Relaxed surfaces of K2Cu2SnTe4 (Ibam)

Miller indices refer to the conventional cell with roughly a = 6.2 Å, b = 12.6 Å, c = 14.3 Å. A slab's termination, or an adsorbate's site, needn't be the most stable one. Unless it was free, the lattice is the bulk crystal's, which may come from another functional.

A (101) slab (8 Cu, 8 K, 4 Sn and 16 Te atoms), relaxed in r2SCAN+rVV10 with the first 18 atoms held:
36
Lattice="10.3606 0 0 -2.0653 10.1527 0 0 0 27.2563" pbc="T T F"
Te 1.79 9.254 11.543
Te 7.994 4.185 11.573
K 7.458 0.365 12.282
Cu 3.181 1.485 12.306
Sn 5.328 4.112 12.306
K 1.231 5.452 12.33
Cu 7.475 6.74 12.306
Te 4.868 6.739 13.039
Te 0.712 1.67 13.069
Te 5.026 2.107 14.187
Te -1.196 7.191 14.218
K 2.441 8.478 14.927
Cu 2.556 2.293 14.95
K 8.64 3.413 14.974
Cu 6.558 7.19 14.95
Sn -1.656 9.818 14.95
Te 1.882 4.676 15.713
Te 6.039 9.745 15.683
Te 2.467 0.33 7.704
Te 0.453 5.934 8.866
K 0.137 2.282 9.496
K 3.93 7.062 9.492
Sn -0.122 8.562 9.561
Cu 3.462 1.071 9.9
Cu 8.693 6.203 10.231
Te 3.582 3.521 10.267
Te 7.53 8.515 10.333
Te 6.503 5.415 16.923
Te 2.155 0.257 16.99
Cu 5.34 7.727 17.025
Cu 2.275 2.706 17.357
Sn 3.794 5.368 17.696
K 5.6 1.496 17.76
K -0.257 6.868 17.765
Te 3.219 7.996 18.39
Te 3.271 3.447 19.553
